Relaxed point defects in Ba2Ti3O8 (C2/m)

Each is one defect in a periodic cell, named by the atoms that it adds and removes. Nearby atoms may have rearranged, and its site needn't be the most stable one. Unless it was free, the lattice is the bulk crystal's, which may come from another functional.

Ta in place of one Ti atom (Ba10O40TaTi14, charge +1), loosely relaxed in r2SCAN:
65
Lattice="-7.98 -3.0911 4.8628 2.7188 -3.0911 9.7548 -6.2262 9.2733 -0.0097" pbc="T T T"
O -1.315 1.353 0.58
O -5.801 3.118 1.925
Ti -7.083 4.698 2.424
O -5.853 6.181 2.37
O -2.14 3.101 2.541
O -8.355 6.177 2.522
Ti -7.133 7.608 2.487
O -2.171 -0.003 2.933
Ba -4.241 3.102 4.033
Ba -10.439 6.181 4.012
O -6.655 -1.743 4.273
O -0.461 -1.339 4.3
O -6.679 1.745 4.275
O -6.681 4.41 4.287
Ti -1.804 -0.002 4.873
Ti -7.975 3.079 4.856
Ta -14.196 6.18 4.854
O -3.081 1.323 5.435
O -9.289 1.75 5.448
O -9.28 4.417 5.447
O -3.033 4.842 5.44
O -3.07 -1.338 5.454
Ba -5.505 0.004 5.734
Ba -11.728 3.069 5.734
Ba -5.503 6.164 5.688
O -7.512 -3.096 6.789
O -1.345 0.016 6.795
O -7.557 3.063 6.789
O -7.607 0.003 7.239
Ti -2.608 4.499 7.237
O -7.6 6.185 7.205
Ti -2.632 -1.639 7.316
Ti -8.848 1.493 7.295
Ti -2.625 1.602 7.305
Ti -8.856 4.734 7.286
O -3.884 -3.094 7.398
Ti -8.887 -1.406 7.359
O -3.877 3.089 7.363
O -3.925 0.017 7.815
O -10.136 3.081 7.806
O -3.958 6.173 7.81
Ba -5.977 -3.082 8.906
Ba 0.245 0.022 8.87
Ba -5.975 3.076 8.868
O -8.448 -1.752 9.161
O -2.197 -1.323 9.158
O -2.195 1.344 9.153
O -8.403 1.769 9.167
O -8.41 4.428 9.151
Ti -3.505 0.011 9.743
Ti -9.677 3.097 9.725
O -4.802 -1.319 10.316
O -4.805 1.345 10.325
O -11.027 4.427 10.301
O -4.829 4.839 10.326
Ba -1.045 -3.08 10.592
Ba -7.245 0.007 10.577
O -9.311 3.109 11.666
Ti -4.344 -4.522 12.111
O -3.129 -3.082 12.075
O -9.345 -0.011 12.059
O -5.63 -3.091 12.23
Ti -4.403 -1.614 12.175
O -5.683 -0.019 12.678
O -10.159 1.738 14.019

Ta in place of one Ti atom (Ba10O40TaTi14, charge +1), relaxed in HSE06:
65
Lattice="-7.98 -3.0911 4.8628 2.7188 -3.0911 9.7548 -6.2262 9.2733 -0.0097" pbc="T T T"
O -1.341 1.325 0.537
O -5.811 3.129 1.918
O -5.861 6.168 2.333
Ti -7.071 4.648 2.428
Ti -7.122 7.539 2.429
O -2.132 3.12 2.498
O -8.345 6.166 2.521
O -2.184 0.105 2.941
Ba -4.205 3.08 4.018
Ba -10.447 6.171 4.02
O -6.683 -1.759 4.247
O -0.48 -1.33 4.256
O -6.679 1.757 4.266
O -6.661 4.411 4.277
Ti -1.774 -0.036 4.936
Ti -7.976 3.083 4.858
O -9.277 1.771 5.435
O -3.063 -1.332 5.451
O -3.047 1.327 5.469
O -9.268 4.424 5.452
O -3.058 4.844 5.461
Ba -5.529 -0.008 5.713
Ba -11.744 3.07 5.699
Ba -5.529 6.19 5.699
O -7.517 -2.94 6.772
O -1.323 -0.033 6.795
O -7.563 3.074 6.798
O -7.598 0.029 7.231
O -7.617 6.179 7.215
Ti -2.641 -1.632 7.334
Ta -8.844 -1.491 7.294
Ti -8.868 1.549 7.301
Ti -2.645 1.653 7.312
Ti -2.626 4.548 7.279
Ti -8.847 4.744 7.287
O -3.869 -3.091 7.396
O -3.872 3.087 7.394
O -3.931 -0.012 7.814
O -10.148 3.048 7.797
O -3.941 6.154 7.812
Ba -5.95 -3.086 8.913
Ba 0.249 0.017 8.894
Ba -5.959 3.107 8.899
O -2.211 1.329 9.149
O -8.447 4.42 9.14
O -8.399 -1.764 9.188
O -2.213 -1.333 9.157
O -8.421 1.771 9.156
Ti -3.526 0.016 9.724
Ti -9.715 3.088 9.747
O -4.803 -1.326 10.338
O -4.818 1.328 10.322
O -11.035 4.411 10.321
O -4.766 4.854 10.364
Ba -1.057 -3.096 10.571
Ba -7.265 0.019 10.594
O -9.307 3.074 11.656
O -3.147 -3.09 12.072
O -9.376 0.001 12.083
Ti -4.375 -4.533 12.163
Ti -4.39 -1.641 12.177
O -5.621 -3.09 12.263
O -5.673 0.014 12.688
O -10.18 1.762 14.025
Ti -11.466 3.066 14.535

Ta in place of one Ti atom (Ba10O40TaTi14, atomic moments summing to 0.9 μB), loosely relaxed in HSE06:
65
Lattice="-7.98 -3.0911 4.8628 2.7188 -3.0911 9.7548 -6.2262 9.2733 -0.0097" pbc="T T T"
O -1.36 1.346 0.567
O -5.801 3.152 1.923
O -5.85 6.156 2.302
Ti -7.065 4.588 2.415
Ti -7.119 7.49 2.406
O -2.136 3.145 2.527
O -8.361 6.16 2.491
O -2.199 0.136 2.953
Ba -10.456 6.152 4.006
Ba -4.219 3.072 4.05
O -0.477 -1.342 4.216
O -6.639 -1.736 4.268
O -6.689 1.751 4.275
O -6.643 4.413 4.281
Ti -1.783 -0.061 4.935
Ti -7.969 3.093 4.867
O -3.083 -1.346 5.425
O -9.269 1.763 5.434
O -9.267 4.417 5.427
O -3.055 4.872 5.434
O -3.01 1.308 5.461
Ba -5.519 0.015 5.745
Ba -11.731 3.059 5.662
Ba -5.523 6.209 5.698
O -7.493 -2.866 6.766
O -1.309 -0.153 6.784
O -7.555 3.075 6.793
O -7.605 6.16 7.203
Ti -2.637 -1.615 7.336
Ta -8.853 -1.479 7.319
O -7.598 0.049 7.265
Ti -8.871 1.561 7.309
Ti -2.623 1.718 7.313
Ti -2.636 4.579 7.289
Ti -8.846 4.762 7.277
O -3.874 -3.108 7.365
O -3.936 2.977 7.373
O -3.951 -0.146 7.83
O -10.154 3.052 7.779
O -3.948 6.308 7.836
Ba -5.944 -3.063 8.881
Ba 0.239 0.012 8.877
Ba -5.967 3.122 8.904
O -8.465 4.443 9.116
O -8.386 -1.776 9.207
O -2.189 -1.362 9.174
O -2.235 1.295 9.157
O -8.423 1.799 9.169
Ti -3.529 -0.016 9.711
Ti -9.751 3.111 9.729
O -4.821 1.312 10.301
O -11.074 4.431 10.299
O -4.8 -1.34 10.354
O -4.75 4.874 10.359
Ba -1.053 -3.131 10.594
Ba -7.259 0.031 10.596
O -9.291 3.226 11.629
O -3.136 -3.07 12.084
O -9.299 -0.101 12.129
Ti -4.372 -4.589 12.16
Ti -4.391 -1.696 12.19
O -5.633 -3.075 12.268
O -5.669 0.059 12.687
O -10.193 1.79 14.055
Ti -11.439 3.115 14.558

Sb in place of one Ti atom (Ba10O40SbTi14, charge +1), loosely relaxed in r2SCAN:
65
Lattice="-7.98 -3.0911 4.8628 2.7188 -3.0911 9.7548 -6.2262 9.2733 -0.0097" pbc="T T T"
O -1.302 1.352 0.579
O -5.802 3.124 1.925
Ti -7.077 4.696 2.421
O -5.847 6.17 2.387
O -2.137 3.096 2.526
O -8.353 6.18 2.503
Ti -7.126 7.603 2.498
O -2.183 -0.015 2.951
Ba -4.237 3.079 4.025
Ba -10.438 6.165 3.995
O -6.671 -1.742 4.278
O -0.454 -1.336 4.301
O -6.678 1.748 4.277
O -6.689 4.411 4.289
Ti -1.815 -0.005 4.872
Ti -7.976 3.077 4.86
O -3.076 1.321 5.437
O -9.296 1.752 5.444
O -9.283 4.418 5.443
O -3.039 4.848 5.44
O -3.074 -1.339 5.456
Ba -5.524 0.024 5.736
Ba -11.738 3.073 5.729
Ba -5.507 6.186 5.696
O -7.526 -3.097 6.792
O -1.347 0.014 6.802
O -7.552 3.061 6.786
Ti -2.61 4.499 7.231
O -7.606 6.185 7.203
Ti -2.619 -1.634 7.321
O -7.611 0.011 7.252
Ti -8.852 1.502 7.286
Ti -2.625 1.589 7.313
O -3.871 3.082 7.349
Ti -8.864 4.728 7.281
O -3.877 -3.091 7.4
Ti -8.88 -1.407 7.371
O -3.929 0.025 7.816
O -10.135 3.085 7.8
O -3.955 6.183 7.806
Ba -5.983 -3.081 8.914
Ba 0.26 0.015 8.872
Ba -5.96 3.083 8.865
O -8.408 4.431 9.146
O -8.443 -1.756 9.162
O -2.195 -1.324 9.16
O -2.188 1.341 9.156
O -8.409 1.77 9.165
Ti -3.504 0.013 9.742
Ti -9.667 3.101 9.726
O -4.791 -1.321 10.314
O -4.806 1.342 10.324
O -11.033 4.427 10.298
O -4.809 4.832 10.323
Ba -1.038 -3.082 10.603
Ba -7.245 -0.006 10.573
O -9.299 3.119 11.649
Ti -4.351 -4.518 12.1
O -3.128 -3.09 12.095
O -9.347 -0.004 12.074
O -5.636 -3.08 12.216
Ti -4.409 -1.612 12.18
O -5.681 -0.028 12.677
O -10.176 1.739 14.022
Sb -11.486 3.09 14.603

Sb in place of one Ti atom (Ba10O40SbTi14, charge -1), loosely relaxed in r2SCAN:
65
Lattice="-7.98 -3.0911 4.8628 2.7188 -3.0911 9.7548 -6.2262 9.2733 -0.0097" pbc="T T T"
O -1.334 1.186 0.424
O -5.795 3.028 1.924
Ti -7.13 4.68 2.422
O -5.805 6.033 2.388
Ti -6.963 7.549 2.415
O -1.95 3.138 2.54
O -8.345 6.094 2.528
O -2.03 0.129 2.895
Ba -4.185 3.073 3.979
Ba -10.486 6.228 3.968
O -6.838 -1.811 4.224
O -0.441 -1.359 4.245
O -6.697 1.779 4.331
O -6.66 4.394 4.29
Ti -1.734 0.039 4.872
Ti -8.004 3.155 4.905
O -3.016 -1.348 5.414
O -3.096 1.266 5.384
O -9.346 4.485 5.379
O -3.09 4.887 5.415
O -9.279 1.823 5.481
Ba -5.534 -0.039 5.701
Ba -11.772 3.163 5.701
Ba -5.569 6.166 5.714
O -13.564 5.602 6.587
O -1.351 -0.006 6.832
O -7.612 3.339 6.799
Sb -8.649 -1.487 7.239
Ti -2.779 4.444 7.216
O -7.645 6.234 7.222
O -3.95 -3.001 7.326
Ti -2.653 -1.589 7.289
Ti -2.581 1.559 7.298
O -3.928 2.959 7.281
Ti -8.938 4.796 7.276
O -7.25 0.71 7.438
Ti -8.779 1.628 7.378
O -3.931 -0.051 7.808
O -10.226 3.286 7.808
O -4.169 5.706 7.839
Ba -5.993 3.061 8.792
Ba -5.999 -3.09 8.879
Ba 0.274 0.044 8.925
O -2.204 1.343 9.148
O -2.174 -1.322 9.184
O -8.516 4.561 9.156
O -8.541 1.922 9.27
O -8.349 -1.777 9.398
Ti -3.606 5.938 9.632
Ti -3.507 -0.046 9.747
Ti -9.804 3.259 9.749
O -4.833 -1.321 10.32
O -4.769 1.341 10.305
O -4.917 4.735 10.348
O -11.199 4.467 10.395
Ba -1.008 -3.102 10.605
Ba -7.251 0.135 10.558
O -9.322 3.315 11.632
O -9.39 -0.073 11.991
Ti -4.269 -4.428 12.19
O -3.075 -3.03 12.175
Ti -4.435 -1.537 12.231
O -5.617 -3.017 12.302
O -5.691 -0.017 12.674
O -10.114 1.72 13.848

Sb in place of one Ti atom (Ba10O40SbTi14, atomic moments summing to 0.9 μB), loosely relaxed in r2SCAN:
65
Lattice="-7.98 -3.0911 4.8628 2.7188 -3.0911 9.7548 -6.2262 9.2733 -0.0097" pbc="T T T"
O -1.302 1.324 0.498
O -5.8 3.122 1.919
Ti -7.061 4.702 2.421
O -5.829 6.174 2.352
Ti -7.107 7.595 2.44
O -2.153 3.098 2.496
O -8.346 6.162 2.514
O -2.157 0.026 2.929
Ba -4.209 3.097 4.023
Ba -10.45 6.182 4.001
O -6.718 -1.76 4.244
O -0.446 -1.331 4.294
O -6.653 1.773 4.288
O -6.658 4.432 4.272
Ti -7.956 3.101 4.887
Ti -1.757 -0.048 4.952
O -3.054 1.315 5.446
O -9.275 1.799 5.426
O -9.282 4.448 5.425
O -3.03 4.853 5.442
O -3.066 -1.344 5.451
Ba -5.51 -0.017 5.702
Ba -11.716 3.079 5.711
Ba -5.518 6.173 5.708
O -7.546 -3.06 6.797
O -1.313 -0.009 6.82
O -7.525 3.163 6.78
O -7.562 0.021 7.222
O -7.593 6.21 7.247
Ti -2.624 -1.644 7.337
Sb -8.837 -1.52 7.284
Ti -8.855 1.531 7.308
Ti -2.618 1.638 7.301
Ti -2.662 4.549 7.267
Ti -8.866 4.711 7.283
O -3.883 -3.072 7.384
O -3.884 3.081 7.357
O -3.933 0.011 7.81
O -10.168 3.196 7.815
O -3.988 6.014 7.813
Ba -5.937 -3.087 8.911
Ba 0.271 0.041 8.903
Ba -5.966 3.105 8.874
O -8.414 -1.749 9.214
O -2.201 -1.309 9.176
O -2.194 1.348 9.157
O -8.43 1.803 9.171
O -8.401 4.444 9.167
Ti -3.5 6.093 9.649
Ti -3.517 0.033 9.718
Ti -9.707 3.147 9.742
O -4.811 -1.307 10.322
O -4.808 1.354 10.31
O -11.062 4.43 10.335
O -4.796 4.833 10.343
Ba -1.039 -3.065 10.561
Ba -7.259 0.056 10.582
O -9.309 3.155 11.667
O -3.102 -3.062 12.098
O -9.359 -0.011 12.075
Ti -4.299 -4.478 12.165
Ti -4.417 -1.561 12.186
O -5.613 -3.059 12.254
O -5.66 -0.018 12.671
O -10.126 1.755 14.02

Sb in place of one Ti atom (Ba10O40SbTi14, charge +1), loosely relaxed in HSE06:
65
Lattice="-7.98 -3.0911 4.8628 2.7188 -3.0911 9.7548 -6.2262 9.2733 -0.0097" pbc="T T T"
O -1.315 1.357 0.54
O -5.81 3.126 1.92
O -5.857 6.175 2.342
Ti -7.077 4.676 2.432
Ti -7.114 7.568 2.425
O -2.132 3.101 2.523
O -8.342 6.176 2.515
O -2.171 0.081 2.919
Ba -4.202 3.064 4.021
Ba -10.445 6.159 4.009
O -6.671 -1.771 4.238
O -0.481 -1.327 4.266
O -6.684 1.757 4.266
O -6.67 4.415 4.278
Ti -7.981 3.08 4.85
Ti -1.773 -0.05 4.97
O -9.29 1.781 5.439
O -3.063 -1.34 5.454
O -3.062 1.312 5.477
O -9.269 4.428 5.458
O -3.059 4.841 5.458
Ba -5.541 -0.01 5.712
Ba -11.741 3.078 5.706
Ba -5.525 6.196 5.695
O -7.541 -2.984 6.8
O -1.306 -0.024 6.791
O -7.563 3.062 6.798
O -7.598 0.015 7.215
O -7.62 6.177 7.215
Ti -2.652 -1.642 7.347
Sb -8.852 -1.523 7.295
Ti -8.86 1.546 7.3
Ti -2.664 1.648 7.312
Ti -2.612 4.538 7.265
Ti -8.845 4.74 7.288
O -3.872 -3.091 7.409
O -3.875 3.088 7.39
O -3.925 -0.01 7.812
O -10.15 3.034 7.801
O -3.959 6.157 7.818
Ba -5.96 -3.09 8.926
Ba 0.259 0.03 8.894
Ba -5.961 3.112 8.899
O -2.21 1.334 9.149
O -8.448 4.424 9.14
O -8.421 -1.738 9.189
O -2.208 -1.328 9.154
O -8.408 1.784 9.156
Ti -3.521 0.026 9.737
Ti -9.712 3.086 9.743
O -4.804 -1.316 10.333
O -4.809 1.339 10.324
O -11.029 4.412 10.323
O -4.773 4.858 10.352
Ba -1.051 -3.089 10.563
Ba -7.264 0.031 10.587
O -9.309 3.062 11.656
O -3.141 -3.083 12.07
O -9.379 -0.001 12.07
Ti -4.366 -4.518 12.158
Ti -4.389 -1.627 12.173
O -5.617 -3.085 12.256
O -5.678 0.01 12.687
O -10.177 1.756 14.025
Ti -11.461 3.049 14.502

Sb in place of one Ti atom (Ba10O40SbTi14, atomic moments summing to 0.9 μB), loosely relaxed in HSE06:
65
Lattice="-7.98 -3.0911 4.8628 2.7188 -3.0911 9.7548 -6.2262 9.2733 -0.0097" pbc="T T T"
O -1.302 1.302 0.514
O -5.81 3.139 1.912
O -5.857 6.168 2.318
Sb -0.869 1.516 2.43
Ti -7.077 4.664 2.419
Ti -7.113 7.558 2.427
O -2.161 3.001 2.493
O -8.348 6.163 2.506
O -2.17 0.017 2.923
Ba -4.194 3.071 4.011
Ba -10.448 6.187 3.998
O -6.693 -1.778 4.254
O -0.476 -1.369 4.277
O -6.666 1.783 4.276
O -6.669 4.436 4.251
Ti -7.979 3.105 4.881
Ti -1.749 -0.066 4.987
O -9.267 1.8 5.418
O -9.303 4.442 5.429
O -3.058 4.858 5.444
O -3.066 -1.338 5.456
O -3.041 1.313 5.468
Ba -5.539 -0.013 5.709
Ba -11.727 3.083 5.712
Ba -5.535 6.169 5.722
O -7.548 -3.07 6.801
O -1.29 -0.029 6.798
O -7.525 3.237 6.761
O -7.571 -0.08 7.231
Ti -2.607 4.561 7.243
O -7.616 6.205 7.238
Ti -2.633 -1.678 7.344
Ti -8.858 1.496 7.302
Ti -2.667 1.661 7.307
Ti -8.868 4.681 7.285
O -3.88 -3.066 7.39
O -3.877 3.094 7.374
O -3.937 0.041 7.812
O -10.193 3.252 7.832
O -3.971 6.09 7.822
Ba -5.952 -3.114 8.907
Ba 0.255 0.02 8.922
Ba -5.982 3.103 8.874
O -2.202 1.342 9.147
O -8.409 -1.792 9.205
O -2.229 -1.322 9.164
O -8.45 1.8 9.177
O -8.409 4.44 9.171
Ti -3.495 6.097 9.635
Ti -3.535 0.033 9.71
Ti -9.706 3.133 9.722
O -4.805 -1.323 10.331
O -4.827 1.335 10.302
O -4.786 4.82 10.336
O -11.053 4.431 10.364
Ba -1.04 -3.064 10.577
Ba -7.268 0.027 10.56
O -9.328 3.096 11.67
O -3.134 -3.074 12.092
O -9.374 0.007 12.057
Ti -4.343 -4.494 12.177
Ti -4.415 -1.587 12.186
O -5.614 -3.06 12.293
O -5.665 0.005 12.665
O -10.15 1.748 14.019

Sb in place of one Ti atom (Ba10O40SbTi14, charge -1), loosely relaxed in HSE06:
65
Lattice="-7.98 -3.0911 4.8628 2.7188 -3.0911 9.7548 -6.2262 9.2733 -0.0097" pbc="T T T"
O -1.327 1.169 0.423
O -5.801 3.046 1.929
Ti -7.133 4.67 2.399
O -5.782 6.007 2.369
Ti -6.906 7.495 2.419
O -8.304 6.087 2.562
O -2.047 0.184 2.912
Ba -10.472 6.243 3.945
Ba -4.159 3.115 3.992
O -6.894 -1.837 4.119
O -0.432 -1.368 4.222
O -6.653 4.403 4.307
O -6.716 1.81 4.353
Ti -1.727 0.058 4.857
Ti -7.999 3.193 4.91
O -9.374 4.474 5.349
O -3.026 -1.35 5.402
O -3.082 1.248 5.36
O -9.275 1.828 5.491
O -3.001 4.899 5.562
Ba -5.556 -0.027 5.689
Ba -11.775 3.174 5.672
Ba -5.568 6.169 5.743
O -13.542 5.565 6.538
O -1.362 -0.037 6.836
O -7.639 3.363 6.797
Ti -2.681 -1.618 7.248
Sb -8.68 -1.497 7.216
Ti -8.968 4.806 7.243
O -7.685 6.239 7.15
O -3.98 -2.998 7.299
Ti -2.574 1.456 7.321
O -3.996 2.795 7.269
Ti -2.915 4.275 7.266
O -9.922 0.058 7.409
O -7.25 0.759 7.421
Ti -8.767 1.641 7.363
O -3.93 -0.082 7.803
O -10.242 3.325 7.834
O -4.362 5.425 7.942
Ba -6.006 3.077 8.804
Ba -5.978 -3.107 8.888
Ba 0.301 0.032 8.926
O -8.502 4.612 9.073
O -2.201 -1.361 9.185
O -2.196 1.301 9.156
O -8.548 1.948 9.281
O -8.322 -1.821 9.442
Ti -3.636 5.881 9.625
Ti -3.507 -0.099 9.751
Ti -9.719 3.325 9.765
O -4.841 -1.306 10.32
O -4.772 1.341 10.313
O -4.935 4.72 10.418
O -11.191 4.447 10.456
Ba -1.034 -3.138 10.638
Ba -7.291 0.136 10.579
O -9.021 3.738 11.502
O -9.455 -0.14 12.013
Ti -4.179 -4.327 12.158
O -3.044 -2.883 12.231
O -5.58 -2.958 12.299
Ti -4.431 -1.49 12.264
O -5.686 0.028 12.683
O -10.123 1.734 13.772

As in place of one Ti atom (AsBa10O40Ti14, charge +1), loosely relaxed in r2SCAN:
65
Lattice="-7.98 -3.0911 4.8628 2.7188 -3.0911 9.7548 -6.2262 9.2733 -0.0097" pbc="T T T"
O -1.205 1.272 0.504
O -5.804 3.13 1.921
O -5.846 6.163 2.326
O -2.131 3.046 2.436
Ti -7.072 4.707 2.398
O -8.355 6.224 2.42
Ti -7.093 7.632 2.422
O -2.147 -0.001 2.914
Ba -4.207 3.127 4.002
Ba -10.439 6.19 3.997
O -0.414 -1.335 4.24
O -6.646 1.784 4.297
O -6.706 4.454 4.272
O -6.759 -1.825 4.354
Ti -1.765 0.006 4.854
Ti -7.968 3.095 4.857
As -14.2 6.18 4.851
O -3.023 -1.334 5.429
O -3.018 1.347 5.427
O -9.289 1.769 5.437
O -9.28 4.431 5.444
O -3.098 4.861 5.504
Ba -5.506 -0.026 5.7
Ba -11.738 3.107 5.686
Ba -5.519 6.189 5.735
O -7.505 -3.094 6.666
O -1.31 0.012 6.789
O -7.577 3.075 6.81
O -7.597 0.03 7.218
O -7.604 6.166 7.235
Ti -2.615 -1.633 7.309
Ti -8.838 -1.438 7.292
Ti -8.853 1.485 7.28
Ti -2.623 1.605 7.322
Ti -2.651 4.525 7.306
Ti -8.874 4.725 7.292
O -3.881 -3.076 7.366
O -3.886 3.061 7.385
O -3.906 0.009 7.793
O -10.174 3.085 7.812
O -3.972 6.182 7.936
Ba -5.959 -3.105 8.856
Ba 0.254 -0.016 8.921
Ba -5.976 3.096 8.907
O -8.384 -1.768 9.099
O -2.201 -1.338 9.159
O -2.193 1.323 9.164
O -8.469 1.744 9.175
O -8.456 4.424 9.174
Ti -3.513 -0.004 9.743
Ti -9.718 3.089 9.743
O -4.723 4.916 10.245
O -4.777 -1.363 10.33
O -4.837 1.307 10.303
O -11.072 4.426 10.361
Ba -1.045 -3.089 10.608
Ba -7.273 -0.014 10.599
O -9.336 3.106 11.686
Ti -4.381 -4.544 12.176
O -3.126 -3.128 12.181
Ti -4.411 -1.62 12.201
O -9.353 0.043 12.161
O -5.636 -3.071 12.276
O -5.678 -0.03 12.681
O -10.273 1.818 14.093

As in place of one Ti atom (AsBa10O40Ti14, charge -1), loosely relaxed in r2SCAN:
65
Lattice="-7.98 -3.0911 4.8628 2.7188 -3.0911 9.7548 -6.2262 9.2733 -0.0097" pbc="T T T"
O -1.327 1.257 0.576
O -5.815 2.987 1.937
As -0.971 1.604 2.309
O -5.766 5.932 2.346
Ti -6.876 7.406 2.32
Ti -7.137 4.553 2.409
O -8.315 6.039 2.438
O -1.941 3.122 2.454
O -2.258 0.508 2.998
Ba -4.155 3.046 3.944
Ba -10.42 6.229 3.93
O -0.591 -1.36 4.094
O -6.801 -1.813 4.298
O -6.68 1.751 4.322
O -6.639 4.373 4.291
Ti -1.738 0.108 4.9
Ti -7.968 3.118 4.916
O -3.034 -1.349 5.43
O -9.304 4.48 5.377
O -3.154 4.895 5.397
O -3.138 1.301 5.49
O -9.251 1.802 5.471
Ba -5.535 -0.059 5.716
Ba -11.727 3.157 5.665
Ba -5.609 6.215 5.679
O -13.469 5.518 6.544
O -7.596 3.289 6.815
O -1.423 -0.02 6.894
Ti -2.793 4.502 7.198
O -7.644 6.222 7.226
O -3.95 -3.032 7.329
Ti -2.669 -1.59 7.278
Ti -2.6 1.595 7.339
Ti -8.939 4.796 7.273
Ti -8.696 1.589 7.366
O -3.942 3.043 7.368
O -7.2 0.668 7.487
O -3.972 -0.105 7.844
O -10.254 3.306 7.794
O -4.045 5.95 7.816
Ba -6.062 -3.051 8.813
Ba 0.244 0.037 8.946
Ba -6.015 3.035 8.87
O -2.17 -1.349 9.203
O -2.238 1.328 9.185
O -8.609 1.877 9.25
O -8.51 4.516 9.156
O -8.279 -1.924 9.673
Ti -3.519 -0.105 9.741
Ti -9.858 3.261 9.691
Ti -3.468 5.965 9.687
O -4.833 -1.391 10.348
O -4.788 1.271 10.296
O -4.901 4.806 10.344
O -11.22 4.484 10.356
Ba -7.275 0.119 10.55
Ba -1.069 -3.113 10.617
O -9.374 3.271 11.622
O -9.421 -0.045 12.005
Ti -4.364 -4.543 12.201
O -3.144 -3.123 12.161
Ti -4.44 -1.638 12.227
O -5.655 -3.082 12.345
O -5.691 -0.037 12.685
O -10.102 1.724 13.843

As in place of one Ti atom (AsBa10O40Ti14, atomic moments summing to 0.8 μB), loosely relaxed in r2SCAN:
65
Lattice="-7.98 -3.0911 4.8628 2.7188 -3.0911 9.7548 -6.2262 9.2733 -0.0097" pbc="T T T"
O -1.199 1.314 0.728
O -5.816 3.002 1.926
Ti -6.873 7.427 2.33
Ti -7.141 4.567 2.431
O -5.766 5.949 2.384
O -8.306 6.06 2.437
As -1.101 1.623 2.544
O -2.041 3.12 2.566
O -2.398 0.46 3.011
Ba -10.429 6.186 3.918
Ba -4.232 3.061 4.004
O -0.589 -1.3 4.107
O -6.745 -1.799 4.284
O -6.706 1.729 4.301
O -6.677 4.37 4.303
Ti -1.865 0.036 4.935
Ti -8 3.075 4.89
O -3.055 -1.349 5.408
O -9.297 4.456 5.402
O -3.129 4.897 5.401
O -3.15 1.309 5.513
O -9.29 1.774 5.486
Ba -5.552 -0.056 5.729
Ba -11.731 3.143 5.691
Ba -5.588 6.228 5.655
O -13.455 5.563 6.59
O -1.309 0.034 6.783
O -7.578 3.181 6.813
Ti -2.755 4.569 7.224
O -7.622 6.208 7.208
Ti -2.648 -1.616 7.324
Ti -2.581 1.662 7.345
Ti -8.905 4.755 7.273
O -3.905 -3.031 7.363
O -7.382 0.36 7.426
Ti -8.705 1.55 7.366
O -3.907 3.076 7.389
O -3.93 -0.1 7.828
O -10.226 3.282 7.799
O -4.006 6.034 7.822
Ba -6.025 -3.06 8.825
Ba -5.988 3.086 8.899
Ba 0.287 -0.021 8.955
O -8.473 4.493 9.149
O -8.459 -1.716 9.198
O -2.147 -1.332 9.161
O -2.201 1.328 9.165
O -8.525 1.871 9.233
Ti -3.526 -0.054 9.737
Ti -9.827 3.226 9.688
Ti -3.428 6.027 9.745
O -4.819 -1.374 10.321
O -4.794 1.281 10.285
O -11.174 4.476 10.326
O -4.875 4.847 10.357
Ba -7.279 0.068 10.529
Ba -1.065 -3.102 10.592
O -9.382 3.214 11.632
O -9.391 -0.006 12.005
O -3.155 -3.127 12.117
Ti -4.378 -4.563 12.186
Ti -4.421 -1.658 12.196
O -5.662 -3.089 12.293
O -5.704 -0.035 12.678
O -10.105 1.735 13.887

As in place of one Ti atom (AsBa10O40Ti14, charge +1), relaxed in HSE06:
65
Lattice="-7.98 -3.0911 4.8628 2.7188 -3.0911 9.7548 -6.2262 9.2733 -0.0097" pbc="T T T"
O -1.373 1.418 0.843
O -5.784 3.088 1.912
Ti -7.003 4.605 2.43
O -8.408 5.946 2.409
O -5.885 6.092 2.381
Ti -7.347 7.439 2.495
O -1.96 3.151 2.552
O -2.588 -0.7 3.114
Ba -10.416 6.211 3.94
O -0.67 1.323 3.952
Ba -4.116 3.059 3.995
O -6.58 -1.745 4.171
O -0.403 -1.306 4.222
O -6.702 1.732 4.27
O -6.663 4.371 4.284
Ti -7.892 -2.938 4.805
Ti -1.914 -0.187 4.801
Ti -8.002 3.056 4.808
O -3.053 1.228 5.397
O -9.326 1.81 5.435
O -9.269 4.453 5.463
O -3.066 4.825 5.499
O -3.08 -1.441 5.56
Ba -5.491 -0.043 5.708
Ba -11.8 3.121 5.669
Ba -5.502 6.171 5.684
O -7.267 -2.363 6.652
O -1.321 -0.06 6.757
O -7.564 3.081 6.815
As -8.577 -1.18 7.194
Ti -2.498 4.347 7.223
O -7.564 6.135 7.227
O -7.493 0.185 7.272
Ti -2.598 1.447 7.296
Ti -8.902 1.695 7.326
Ti -8.84 4.733 7.28
Ti -2.548 -1.694 7.384
O -3.796 2.997 7.373
O -3.823 -3.121 7.49
O -3.864 0.013 7.798
O -10.157 3.065 7.805
O 2.008 -2.58 8.037
Ba -5.982 -3.101 8.853
Ba 0.296 -0.032 8.877
Ba -5.884 3.163 8.919
O -2.12 1.303 9.117
O -2.149 -1.341 9.173
O -8.395 1.819 9.218
O -8.434 4.433 9.187
Ti -3.518 -0.001 9.735
Ti -9.647 3.118 9.829
O -4.757 1.307 10.248
O -4.77 -1.332 10.256
O -11.075 4.405 10.324
Ba -7.212 -0.066 10.464
O -4.642 4.94 10.521
Ba -1.041 -3.086 10.652
O -9.354 3.069 11.672
O -3.187 -3.061 12.045
O -9.263 -0.068 12.018
Ti -4.507 -4.49 12.139
O -5.668 -2.983 12.18
Ti -4.364 -1.625 12.163
O -5.682 -0.026 12.665
O -10.327 1.797 13.93
